Relaxed surfaces of Ga3Y4Te (Cmcm)

Miller indices refer to the conventional cell with roughly a = 4.3 Å, b = 45.8 Å, c = 4.1 Å. A slab's termination, or an adsorbate's site, needn't be the most stable one. Unless it was free, the lattice is the bulk crystal's, which may come from another functional.

A (010) slab (6 Ga, 2 Te and 8 Y atoms, net moment 2.5 μB), relaxed in r2SCAN:
16
Lattice="4.1239 0 0 0 4.3496 0 0 0 35.1524" pbc="T T F"
Te 3.093 0 7.53
Y 1.031 2.175 8.376
Y 3.093 0 10.724
Ga 1.031 2.175 11.337
Ga 3.093 2.175 12.966
Y 1.031 0 13.68
Y 3.093 2.175 16.075
Ga 1.031 0 16.778
Ga 3.093 0 18.374
Y 1.031 2.175 19.078
Y 3.093 0 21.473
Ga 1.031 2.175 22.186
Ga 3.093 2.175 23.815
Y 1.031 0 24.428
Y 3.093 2.175 26.777
Te 1.031 0 27.623

A (131) slab (24 Ga, 8 Te and 32 Y atoms, net moment 4.2 μB), relaxed in r2SCAN:
64
Lattice="5.9938 0 0 1.2592 22.9376 0 0 0 26.0541" pbc="T T F"
Ga 4.152 5.187 7.818
Y 1.116 5.653 7.948
Te 1.07 8.719 8.032
Ga 6.899 22.458 8.244
Y 2.601 0.164 8.359
Y 4.058 8.116 8.38
Te 4.051 11.403 8.531
Ga 2.491 16.834 8.61
Y 5.544 2.531 8.742
Y 5.459 17.504 8.723
Ga 2.596 3.233 8.812
Y 1.047 11.814 9.081
Y 2.364 19.866 9.123
Ga 5.399 20.563 9.164
Y 3.994 14.33 9.518
Ga 1.005 14.875 9.457
Ga 1.201 4.557 10.682
Y 4.185 5.121 10.789
Ga 4.007 21.819 11.015
Y 1.166 7.583 11.101
Y 7.003 22.534 11.228
Te 4.172 8.148 11.362
Ga 5.629 16.176 11.364
Y 2.743 1.945 11.635
Y 2.614 16.929 11.585
Ga 5.743 2.66 11.769
Te 1.191 10.685 11.836
Y 4.182 11.314 11.793
Y 5.572 19.258 11.983
Ga 2.581 19.963 12.13
Y 1.182 13.714 12.345
Ga 4.178 14.248 12.491
Ga 4.352 4.004 13.563
Y 1.353 4.538 13.709
Ga 1.214 21.227 13.924
Y 4.217 21.932 14.071
Te 1.344 7.568 14.218
Y 4.347 6.939 14.261
Ga 2.787 15.592 14.285
Y 5.786 16.307 14.419
Y 5.916 1.324 14.469
Ga 2.9 2.076 14.69
Te 4.357 10.104 14.692
Y 2.786 18.656 14.826
Y 1.37 10.67 14.954
Ga 5.782 19.371 15.039
Y 4.345 13.131 15.265
Ga 1.335 13.695 15.372
Y 4.536 3.922 16.536
Ga 1.53 3.378 16.597
Ga 4.389 20.627 16.89
Y 1.43 21.324 16.931
Y 1.488 6.438 16.973
Ga 5.933 15.019 17.242
Y 3.071 0.748 17.331
Y 2.985 15.722 17.312
Ga 6.038 1.418 17.444
Te 4.478 6.849 17.523
Y 4.472 10.136 17.674
Y 5.928 18.088 17.695
Ga 2.889 18.732 17.81
Te 1.465 9.533 18.022
Y 1.42 12.6 18.106
Ga 4.377 13.065 18.237

A (111) slab (24 Ga, 8 Te and 32 Y atoms, net moment 4.8 μB), relaxed in r2SCAN:
64
Lattice="5.9938 0 0 -1.5782 22.5437 0 0 0 26.3646" pbc="T T F"
Ga -0.625 17.826 7.856
Y 2.341 18.508 7.854
Y -0.691 20.845 8.001
Ga 2.343 21.52 8.092
Te 3.912 9.735 8.267
Ga 0.987 6.203 8.491
Y 3.949 6.678 8.549
Te 0.902 12.457 8.45
Y 0.906 9.176 8.685
Y 3.893 12.929 8.94
Ga 3.86 15.997 8.956
Y 0.852 15.477 9.071
Ga 2.411 0.569 9.466
Y 5.381 1.228 9.619
Ga 5.429 4.378 9.719
Y 2.389 3.676 9.766
Ga 2.461 17.532 10.664
Y -0.563 18.31 10.794
Y 2.41 20.659 10.942
Ga -0.576 21.424 10.909
Ga 4.04 5.937 11.393
Y 1.029 6.517 11.444
Y 4.005 8.991 11.45
Te 1.018 9.593 11.639
Y 1.024 12.785 11.704
Te 4.027 12.163 11.815
Y 4.023 15.231 11.971
Ga 1.023 15.786 12.037
Ga 5.587 0.365 12.491
Y 2.591 1.081 12.544
Y 5.589 3.466 12.697
Ga 2.598 4.195 12.727
Ga -0.382 17.356 13.638
Y 2.621 18.085 13.668
Y -0.375 20.469 13.821
Ga 2.623 21.186 13.874
Ga 1.193 5.765 14.328
Y 4.187 6.32 14.394
Te 4.183 9.387 14.55
Y 1.192 8.766 14.66
Te 1.199 11.958 14.725
Y 4.205 12.559 14.914
Y 1.188 15.033 14.921
Ga 4.17 15.614 14.971
Y 5.8 0.891 15.423
Ga 2.792 0.126 15.456
Y 2.779 3.241 15.571
Ga -0.245 4.018 15.701
Ga 2.781 17.172 16.646
Y -0.173 17.875 16.598
Y 2.829 20.323 16.745
Ga -0.195 20.981 16.899
Y 1.364 6.073 17.294
Ga 4.35 5.554 17.409
Y 4.317 8.622 17.425
Y 1.31 12.374 17.68
Y 4.261 14.873 17.816
Te 1.314 9.094 17.914
Ga 1.23 15.347 17.874
Te 4.298 11.816 18.098
Ga 5.867 0.03 18.272
Y 2.907 0.705 18.364
Y -0.124 3.043 18.511
Ga 2.841 3.725 18.508

A (151) slab (24 Ga, 8 Te and 32 Y atoms, net moment 4.7 μB), relaxed in r2SCAN:
64
Lattice="5.9938 0 0 -1.8973 23.7056 0 0 0 25.825" pbc="T T F"
Te 1.224 9.613 7.251
Y 4.212 10.143 7.878
Ga -0.315 14.963 8.029
Y 2.637 15.593 8.23
Ga 4.072 20.512 8.411
Y 1.173 12.366 8.615
Y 1.031 21.136 8.613
Ga 4.48 2.389 8.749
Ga 4.183 12.951 8.657
Y 1.441 2.849 8.927
Y -0.464 17.859 8.948
Ga 2.572 18.528 9.09
Y 3.972 23.398 9.343
Te 1.396 5.824 9.398
Ga 2.926 0.367 9.504
Y 4.388 5.187 9.698
Te 4.363 8.339 10.3
Y 1.357 8.997 10.392
Ga 2.794 13.92 10.692
Y -0.221 14.624 10.996
Ga 1.166 19.522 11.082
Y 4.341 11.309 11.32
Y 4.161 20.201 11.39
Ga 1.52 1.459 11.52
Ga 1.35 11.833 11.522
Y 4.498 1.997 11.713
Y 2.734 16.864 11.705
Ga -0.254 17.538 11.942
Y 1.161 22.452 12.118
Y 1.492 4.392 12.359
Ga -1.83 23.153 12.358
Te 4.497 4.91 12.694
Te 1.514 7.462 13.131
Y 4.519 7.979 13.466
Ga -0.05 12.924 13.467
Y 2.952 13.626 13.707
Ga 4.367 18.539 13.883
Y 1.513 10.375 14.112
Y 1.38 19.214 14.12
Ga 4.661 0.539 14.304
Ga 4.49 10.913 14.305
Y -0.048 15.876 14.436
Y 1.67 1.062 14.506
Ga 2.947 16.555 14.743
Y -1.659 21.453 14.829
Ga 1.319 22.157 15.133
Y 4.654 3.375 15.433
Te 1.647 4.033 15.525
Y 1.623 7.185 16.127
Ga 3.085 12.005 16.321
Te 4.614 6.548 16.427
Y 0.141 12.68 16.482
Ga 1.542 17.549 16.735
Y 4.57 9.523 16.898
Y -1.416 18.218 16.877
Ga 1.531 9.983 17.076
Y 4.838 0.005 17.21
Y 3.082 14.942 17.212
Ga -0.069 23.127 17.168
Ga 0.042 15.566 17.414
Y 1.476 20.485 17.596
Ga -1.565 21.114 17.796
Y 1.799 2.229 17.947
Te 4.787 2.759 18.574

A (171) slab (24 Ga, 8 Te and 32 Y atoms, net moment 5.5 μB), relaxed in r2SCAN with the first 30 atoms held:
64
Lattice="5.9938 0 0 0.9401 24.8131 0 0 0 27.7496" pbc="T T F"
Y 2.926 11.499 11.556
Y 4.663 1.148 11.688
Y 1.507 8.207 11.673
Ga 4.504 8.711 11.908
Te 1.666 1.735 11.961
Ga 4.344 16.378 12.177
Y 1.347 17.017 12.475
Y 5.923 13.66 12.562
Ga 2.926 14.299 12.86
Te 4.663 4.129 13.076
Ga 2.766 21.966 13.128
Y 1.666 4.716 13.349
Y 5.763 22.47 13.363
Y 4.344 19.178 13.481
Ga 1.347 19.843 13.791
Ga 3.085 9.571 13.959
Y 6.082 10.236 14.269
Y 4.663 6.944 14.386
Y 2.766 24.698 14.401
Ga 1.666 7.448 14.621
Te 4.823 0.471 14.674
Ga 1.507 15.115 14.89
Y 4.504 15.754 15.188
Y 3.085 12.397 15.275
Ga 6.082 13.036 15.572
Te 1.826 2.866 15.789
Ga 5.923 20.703 15.841
Y 4.823 3.452 16.062
Y 2.926 21.207 16.076
Y 1.507 17.915 16.194
Te 4.377 6.832 7.482
Y 1.369 7.337 8.104
Ga 2.825 12.134 8.67
Y 4.324 9.492 9.04
Y 5.782 12.735 8.962
Ga 1.33 10.062 9.144
Ga 1.227 17.642 9.586
Y 2.696 14.922 9.889
Y 4.183 18.234 9.876
Ga 5.726 15.58 10.096
Te 1.509 5.332 10.288
Ga 5.695 23.284 10.511
Y 4.506 6.106 10.597
Y 1.124 20.445 10.803
Y 2.67 23.689 10.78
Ga 4.167 21.117 11.016
Ga 5.943 10.848 11.273
Ga 4.484 18.566 16.477
Ga 6.26 8.297 16.733
Y 3.309 8.969 16.946
Y 1.763 5.725 16.97
Ga 4.731 6.13 17.239
Y 5.921 23.308 17.152
Te 2.923 24.081 17.462
Ga 4.7 13.834 17.653
Y 6.243 11.179 17.874
Y 1.737 14.492 17.861
Ga 3.206 11.772 18.163
Ga 3.103 19.351 18.605
Y 6.103 19.922 18.71
Y 4.645 16.679 18.788
Ga 1.608 17.28 19.079
Y 3.064 22.077 19.645
Te 6.05 22.582 20.268

A (111) slab (24 Ga, 8 Te and 32 Y atoms, net moment 4.1 μB), relaxed in r2SCAN:
64
Lattice="5.9938 0 0 -1.5782 22.5437 0 0 0 27.0688" pbc="T T F"
Te 0.935 12.646 7.208
Y 3.914 13.324 7.671
Y 0.964 15.626 7.917
Ga 3.988 16.164 7.945
Ga 2.5 0.659 8.57
Y 5.458 1.328 8.565
Y 2.493 3.659 8.753
Ga 5.521 4.316 8.867
Ga 2.444 17.68 9.465
Y -0.596 18.361 9.596
Ga -0.588 21.446 9.714
Y 2.383 20.771 9.765
Ga 4.016 5.944 10.236
Te 1.043 9.473 10.216
Y 1.006 6.454 10.418
Y 1.018 12.779 10.413
Te 4.026 12.132 10.461
Y 4.035 8.938 10.66
Y 4.028 15.262 10.808
Ga 1.054 15.844 10.839
Ga 5.571 0.354 11.375
Y 2.567 1.096 11.517
Y 5.588 3.438 11.712
Ga 2.62 4.212 11.693
Ga -0.392 17.366 12.415
Y 2.598 18.107 12.5
Y -0.405 20.482 12.68
Ga 2.591 21.199 12.728
Ga 1.18 5.761 13.306
Y 4.173 6.315 13.332
Y 1.18 8.795 13.429
Te 1.188 11.979 13.441
Te 4.185 9.373 13.628
Y 4.192 12.557 13.64
Y 1.2 15.037 13.737
Ga 4.193 15.591 13.763
Ga 2.782 0.153 14.341
Y 5.778 0.87 14.389
Y 2.775 3.245 14.568
Ga -0.229 3.986 14.654
Ga 2.753 17.14 15.376
Y -0.215 17.914 15.356
Y 2.806 20.256 15.552
Ga -0.199 20.998 15.693
Ga 4.319 5.508 16.23
Y 1.345 6.089 16.261
Y 1.338 12.414 16.409
Te 1.347 9.22 16.608
Y 4.354 8.573 16.656
Y 4.367 14.898 16.65
Ga 1.357 15.408 16.833
Te 4.33 11.879 16.852
Y 2.99 0.581 17.304
Ga 4.382 22.449 17.355
Y -0.025 2.991 17.473
Ga 2.928 3.672 17.604
Ga -0.148 17.036 18.202
Y 2.879 17.693 18.316
Y -0.085 20.024 18.504
Ga 2.873 20.693 18.499
Ga 1.385 5.188 19.124
Y 4.409 5.726 19.151
Y 1.459 8.028 19.398
Te 4.438 8.706 19.861

A (001) slab (18 Ga, 6 Te and 24 Y atoms, net moment 1.6 μB), relaxed in r2SCAN:
48
Lattice="4.3496 0 0 2.1748 22.494 0 0 0 25.6097" pbc="T T F"
Te 2.175 12.679 7.285
Ga 2.175 6.339 7.734
Y 2.175 9.352 7.731
Y 2.175 15.83 7.671
Y 4.35 4.04 7.796
Ga 4.35 17.987 7.843
Ga 4.35 0.929 7.872
Y 4.35 21.085 7.852
Y 4.35 13.123 9.47
Te 4.35 9.989 9.662
Ga 4.35 16.133 9.686
Ga 2.175 4.696 9.757
Y 4.35 6.948 9.811
Y 2.175 18.653 9.836
Ga 2.175 21.689 9.782
Y 2.175 1.608 9.859
Te 2.175 12.581 11.65
Ga 4.35 0.825 11.802
Y 4.35 3.973 11.798
Ga 2.175 6.387 11.807
Y 2.175 9.44 11.803
Y 2.175 15.615 11.759
Ga 4.35 17.811 11.776
Y 4.35 20.984 11.804
Y 2.175 1.51 13.805
Ga 2.175 4.683 13.834
Y 4.35 13.054 13.807
Ga 4.35 16.107 13.802
Y 2.175 18.521 13.812
Ga 2.175 21.669 13.808
Y 4.35 6.879 13.851
Te 4.35 9.913 13.96
Ga 4.35 0.805 15.828
Y 4.35 3.841 15.774
Y 2.175 15.546 15.799
Y 4.35 20.887 15.75
Ga 2.175 6.361 15.924
Te 2.175 12.505 15.947
Ga 4.35 17.798 15.853
Y 2.175 9.371 16.14
Ga 2.175 21.565 17.738
Y 2.175 1.409 17.758
Ga 2.175 4.507 17.767
Y 2.175 18.454 17.814
Y 4.35 6.664 17.939
Y 4.35 13.142 17.879
Ga 4.35 16.155 17.876
Te 4.35 9.815 18.325
